Relaxed point defects in AgMg2InSe4 (Cm)

Each is one defect in a periodic cell, named by the atoms that it adds and removes. Nearby atoms may have rearranged, and its site needn't be the most stable one. Unless it was free, the lattice is the bulk crystal's, which may come from another functional.

O in place of one Se atom (Ag6In6Mg12OSe23), loosely relaxed in r2SCAN+rVV10:
48
Lattice="4.3522 -6.3566 6.5498 4.3522 6.3566 6.5498 -11.0915 -6.3566 6.4917" pbc="T T T"
Mg 1.743 0.007 3.291
In -2.061 -2.133 3.366
Se 0.354 -2.021 4.439
Se 0.353 2.031 4.439
Se -7.49 -4.293 4.65
Se -3.903 -2.189 5.113
Ag -3.338 -4.316 6.593
Mg 0.021 -2.071 7.071
Mg 0.013 2.089 7.07
Mg -0.017 -6.351 7.194
Mg -7.911 -4.649 7.31
Se -1.179 0.006 7.843
Se -1.114 -4.186 7.905
O -8.52 -6.347 8.025
Se 2.361 -6.357 8.341
Se -5.438 -4.263 8.315
Se 2.332 -2.092 8.341
Se 2.324 2.098 8.342
In -5.363 -6.348 9.914
In 2.294 -4.22 9.91
In -5.459 -2.146 9.904
In 2.25 0.003 9.94
Mg 5.976 -2.145 10.35
Mg -1.801 0.006 10.294
Mg -1.756 -8.548 10.375
Mg -1.752 -4.152 10.377
Mg 5.978 2.155 10.359
Se -3.012 -6.349 11.109
Se 4.657 0.003 11.112
Se -3.14 -2.054 11.199
Se -7.368 -6.346 11.472
Se 0.38 -0.024 11.649
Se -7.286 -10.362 11.685
Se 0.454 -4.223 11.662
Se -7.293 -2.37 11.677
Ag 8.06 -0.011 12.548
Ag 0.923 -6.39 13.071
Ag 0.999 -2.107 13.138
Ag -6.633 -8.169 13.174
Ag -6.625 -4.553 13.21
Mg -3.412 -6.348 13.707
Mg -3.557 -1.686 13.858
Se -4.431 -8.596 14.41
Se -4.421 -4.096 14.42
Se 3.229 -2.154 14.453
Se -1.082 -6.348 14.928
Se -1.086 -2.081 14.871
In -1.103 -4.196 16.456

O in place of one Se atom (Ag6In6Mg12OSe23, charge +2), loosely relaxed in r2SCAN+rVV10:
48
Lattice="4.3522 -6.3566 6.5498 4.3522 6.3566 6.5498 -11.0915 -6.3566 6.4917" pbc="T T T"
In -2.155 -2.095 3.416
Mg 1.47 -0.001 3.887
Se -7.423 -4.251 4.513
Se 0.255 -2.116 4.6
Se 0.25 2.111 4.599
Se -4.042 -2.064 5.1
Ag -3.221 -4.159 6.401
Ag -3.353 -0.013 6.572
Mg -7.535 -4.125 7.062
Mg 0.096 -6.358 7.201
Ag 4.436 -2.591 7.242
Mg -0.05 -2.126 7.197
Mg -0.041 2.125 7.198
Ag 4.453 2.618 7.223
Se -1.123 -4.276 7.877
Se -1.156 0.001 7.882
Se -8.504 -6.358 8.012
Se -5.253 -4.176 8.261
Se 2.463 -6.358 8.373
Se 2.246 -2.091 8.469
Se 2.262 2.089 8.456
In -5.542 -6.355 9.631
O -7.752 -6.354 9.717
In -5.435 -2.115 9.899
In 2.184 -4.269 9.975
In 2.273 0.004 10.079
Mg -1.861 -8.436 10.275
Mg -1.864 -4.269 10.279
Mg -1.726 0.001 10.316
Mg 5.938 -2.155 10.424
Mg 5.95 2.152 10.432
Se -3.304 -6.353 11.068
Se -3.076 -2.101 11.064
Se 4.699 0.001 11.141
Se -7.269 -10.308 11.664
Se 0.299 -4.307 11.663
Se -7.279 -2.393 11.655
Se 0.377 -0.002 11.748
Ag 8.092 0.005 12.5
Ag 1.122 -2.202 12.951
Mg -3.184 -2.236 13.613
Mg -3.344 -6.358 13.661
Se 3.228 -2.084 14.421
Se -4.347 -8.472 14.534
Se -4.345 -4.247 14.54
Se -0.902 -2.179 14.813
Se -1.042 -6.354 14.913
In -1.079 -4.238 16.453

O in place of one Se atom (Ag6In6Mg12OSe23, charge -2), loosely relaxed in r2SCAN+rVV10:
48
Lattice="4.3522 -6.3566 6.5498 4.3522 6.3566 6.5498 -11.0915 -6.3566 6.4917" pbc="T T T"
In -1.832 -1.705 2.618
Mg 1.68 -0.026 3.833
Se -7.4 -4.19 4.505
Se 0.234 2.065 4.491
Se 0.366 -2.092 4.565
Se -3.653 -2.095 4.706
Ag -3.31 -4.071 6.332
Ag -3.392 -0.126 6.331
Ag 4.306 -2.201 6.556
Ag 4.368 2.09 6.616
Ag 3.878 -6.53 7.048
Mg -7.75 -4.24 7.118
Mg -0.015 -2.067 7.115
Mg 0.047 2.102 7.131
Mg 0.347 -6.189 7.349
Se -8.996 -6.334 7.806
Se -1.195 -4.195 7.847
Se -1.248 0.036 7.838
Se -5.369 -4.238 8.259
Se 2.332 1.945 8.334
O 1.945 -5.924 8.444
Se 2.304 -2.116 8.383
In -5.355 -6.361 9.838
In 2.17 -4.334 9.758
In -5.527 -2.131 9.877
In 2.275 -0.012 9.979
Mg -1.587 -8.467 10.252
Mg -1.729 -4.182 10.304
Mg -1.756 0.007 10.299
Mg 5.913 -2.135 10.4
Mg 5.989 2.153 10.433
Se -2.999 -6.364 11.051
Se -3.125 -2.1 11.075
Se 4.673 0.018 11.194
Se -7.177 -6.383 11.59
Se -7.258 -10.779 11.722
Se 0.419 -4.198 11.656
Se -7.323 -2.125 11.672
Se 0.37 0.001 11.705
Ag 1.109 -2.112 13.091
Mg -3.349 -6.354 13.662
Mg -3.407 -2.081 13.685
Se 3.349 -2.021 14.336
Se -4.529 -8.461 14.418
Se -4.476 -4.236 14.442
Se -1.012 -6.367 14.846
Se -1.034 -2.158 14.859
In -1.116 -4.268 16.471

O in place of one Se atom (Ag6In6Mg12OSe23, charge -1, atomic moments summing to 0.6 μB), relaxed in r2SCAN+rVV10:
48
Lattice="4.3522 -6.3566 6.5498 4.3522 6.3566 6.5498 -11.0915 -6.3566 6.4917" pbc="T T T"
In -2.098 -1.849 3.068
Mg 1.674 0.02 3.775
Se -7.427 -4.201 4.5
Se 0.266 -2.045 4.469
Se 0.261 2.081 4.467
Se -3.837 -2.115 4.997
Ag -3.264 -4.196 6.508
Ag 4.341 -2.18 6.577
Ag 4.342 2.068 6.578
Ag 3.919 -6.402 6.882
Mg -7.749 -4.235 7.109
Mg 0.021 -2.08 7.088
Mg 0.028 2.123 7.09
Mg 0.433 -6.331 7.338
Se -9.021 -6.333 7.76
Se -1.034 -4.266 7.828
Se -1.176 0.023 7.832
Se -5.385 -4.203 8.298
Se 2.322 -2.108 8.359
Se 2.329 2.135 8.357
O 2.036 -6.322 8.527
In 2.245 -4.458 9.638
In -5.369 -6.342 9.851
In -5.493 -2.096 9.922
In 2.298 0.017 9.944
Mg -1.676 -8.465 10.274
Mg -1.683 -4.191 10.273
Mg 5.93 -2.123 10.348
Mg -1.74 0.029 10.287
Mg 5.925 2.159 10.346
Se -3.007 -6.33 11.04
Se -3.076 -2.098 11.052
Se 4.688 0.016 11.176
Se -7.223 -6.395 11.575
Se 0.505 -4.208 11.558
Se -7.344 -10.672 11.665
Se -7.341 -2.111 11.676
Se 0.401 0.02 11.673
Ag 0.964 -6.345 12.996
Ag 1.109 -2.12 13.039
Mg -3.342 -6.33 13.649
Mg -3.389 -2.068 13.661
Se -4.501 -8.446 14.387
Se -4.496 -4.214 14.387
Se 3.328 -2.043 14.377
Se -1.02 -2.12 14.839
Se -1.027 -6.34 14.883
In -1.139 -4.221 16.466
